Relaxed crystal structures

AcSb (Fm-3m), relaxed in r2SCAN:
{"group": "Fm-3m", "cell": {"a": 6.805}, "sites": [["Ac", "4a", 0, 0, 0], ["Sb", "4b", 0.5, 0.5, 0.5]]}
